Relaxed structures from a DFT study of these cases:
- H2O adsorbed on a full inhibitor layer of butylamine (bound by BuNH2 → C4H10N* + ½ H2; 2.5 per nm²) on bare Ru(0001)
- the reaction C4H10N* + H2O → BuNH2 + OH* at a full inhibitor layer of butylamine (bound by BuNH2 → C4H10N* + ½ H2; 2.5 per nm²) on bare Ru(0001)

They can include metastable forms and reference structures, such as a clean host or a free molecule. Learned potentials proposed many of the starting structures, and made any amorphous part.

A slab (C12H31N3ORu100), relaxed in r2SCAN+rVV10 with the first 50 atoms held:
147
Lattice="13.485 0 0 -6.7425 11.6784 0 0 0 27.5" pbc="T T F"
Ru 0 1.557 6
Ru 2.697 1.557 6
Ru 5.394 1.557 6
Ru 8.091 1.557 6
Ru 10.788 1.557 6
Ru -1.349 3.893 6
Ru 1.348 3.893 6
Ru 4.045 3.893 6
Ru 6.742 3.893 6
Ru 9.439 3.893 6
Ru -2.697 6.229 6
Ru 0 6.229 6
Ru 2.697 6.229 6
Ru 5.394 6.229 6
Ru 8.091 6.229 6
Ru -4.046 8.564 6
Ru -1.349 8.564 6
Ru 1.348 8.564 6
Ru 4.045 8.564 6
Ru 6.742 8.564 6
Ru -5.394 10.9 6
Ru -2.697 10.9 6
Ru 0 10.9 6
Ru 2.697 10.9 6
Ru 5.394 10.9 6
Ru 1.348 0.779 8.126
Ru 4.045 0.779 8.126
Ru 6.742 0.779 8.126
Ru 9.439 0.779 8.126
Ru 12.136 0.779 8.126
Ru 0 3.114 8.126
Ru 2.697 3.114 8.126
Ru 5.394 3.114 8.126
Ru 8.091 3.114 8.126
Ru 10.788 3.114 8.126
Ru -1.349 5.45 8.126
Ru 1.348 5.45 8.126
Ru 4.045 5.45 8.126
Ru 6.742 5.45 8.126
Ru 9.439 5.45 8.126
Ru -2.697 7.786 8.126
Ru 0 7.786 8.126
Ru 2.697 7.786 8.126
Ru 5.394 7.786 8.126
Ru 8.091 7.786 8.126
Ru -4.046 10.121 8.126
Ru -1.349 10.121 8.126
Ru 1.348 10.121 8.126
Ru 4.045 10.121 8.126
Ru 6.742 10.121 8.126
Ru 10.789 1.553 10.243
Ru 6.748 3.884 10.233
Ru 2.697 6.235 10.246
Ru 5.391 6.231 10.245
Ru 8.098 6.227 10.245
Ru -4.043 8.564 10.247
Ru -1.356 8.566 10.245
Ru 1.355 8.555 10.232
Ru 4.044 8.559 10.241
Ru -2.695 10.901 10.237
Ru -0.014 10.888 10.249
Ru 2.694 10.905 10.247
Ru -0.007 1.554 10.254
Ru 2.704 1.56 10.263
Ru 5.391 1.559 10.259
Ru 8.098 1.566 10.264
Ru -1.344 3.889 10.251
Ru 1.345 3.884 10.26
Ru 4.041 3.889 10.259
Ru 9.438 3.892 10.264
Ru -2.701 6.228 10.257
Ru 0.002 6.222 10.254
Ru 6.746 8.568 10.253
Ru -5.399 10.899 10.254
Ru 5.399 10.911 10.253
Ru 6.752 0.723 12.318
Ru 1.349 0.785 12.347
Ru 4.034 0.793 12.295
Ru 9.457 0.764 12.291
Ru -0.008 3.134 12.295
Ru 2.734 3.105 12.287
Ru 8.05 3.141 12.345
Ru 10.781 3.128 12.301
Ru -1.364 5.449 12.296
Ru 4.069 5.448 12.286
Ru 6.746 5.498 12.267
Ru 9.452 5.471 12.304
Ru -2.7 7.757 12.302
Ru -0.022 7.775 12.27
Ru 5.426 7.787 12.29
Ru 8.084 7.78 12.306
Ru -4.045 10.105 12.29
Ru 1.369 10.107 12.268
Ru 4.035 10.117 12.291
Ru 6.748 10.079 12.285
Ru 12.125 0.783 12.368
Ru 5.422 3.137 12.363
Ru 1.36 5.446 12.357
Ru 2.709 7.791 12.352
Ru -1.363 10.102 12.363
O 6.751 3.248 14.086
N 6.747 0.598 14.478
C 12.218 0.665 14.533
N 1.187 0.79 14.528
H 10.868 3.125 14.505
H 6.749 4.127 14.488
N 1.504 5.616 14.534
C 2.646 7.805 14.513
C -1.144 10.1 14.518
H 3.823 9.61 14.573
H -3.962 9.985 14.551
H -0.127 9.686 14.658
H 5.628 11.267 14.721
H 7.634 0.191 14.766
H 4.713 0.384 14.826
H 10.077 0.642 14.751
H 6.74 1.587 14.756
H -0.053 2.443 14.81
H 3.566 5.864 14.779
H 0.625 6.034 14.835
H 1.682 8.268 14.785
H -5.478 11.499 14.827
H 2.012 1.274 14.872
H 1.518 4.666 14.893
H -2.159 8.223 14.863
H 4.726 8.159 14.983
C -0.049 1.377 15.086
C 2.644 6.395 15.069
C 3.754 8.653 15.13
C -1.105 11.514 15.068
C 10.946 1.075 15.28
C -2.091 9.215 15.334
C 10.74 2.57 15.455
C -3.491 9.771 15.53
H 9.737 2.804 15.817
H -4.142 9.053 16.032
H 11.466 3.006 16.147
H -3.486 10.701 16.107
H -0.015 1.324 16.19
H 2.595 6.383 16.171
H -1.01 11.512 16.17
H 10.938 0.608 16.28
H -1.653 9.043 16.331
C 3.558 9.007 16.605
H 2.611 9.535 16.75
H 4.363 9.654 16.962
H 3.545 8.118 17.24

A molecule (C4H11N), relaxed in r2SCAN+rVV10:
16
C4H11N
C -0.457 -1.741 0.59
C -1.039 -0.334 0.607
C -0.66 0.497 -0.619
C 0.838 0.684 -0.82
N 1.45 1.293 0.362
H -0.834 -2.332 1.426
H -0.716 -2.266 -0.333
H 0.631 -1.719 0.671
H -2.131 -0.39 0.661
H -0.705 0.184 1.508
H -1.131 1.484 -0.545
H 1.315 -0.287 -0.976
H 0.996 1.262 -1.743
H 2.446 1.412 0.224
H 1.067 2.221 0.508
H -1.07 0.03 -1.521
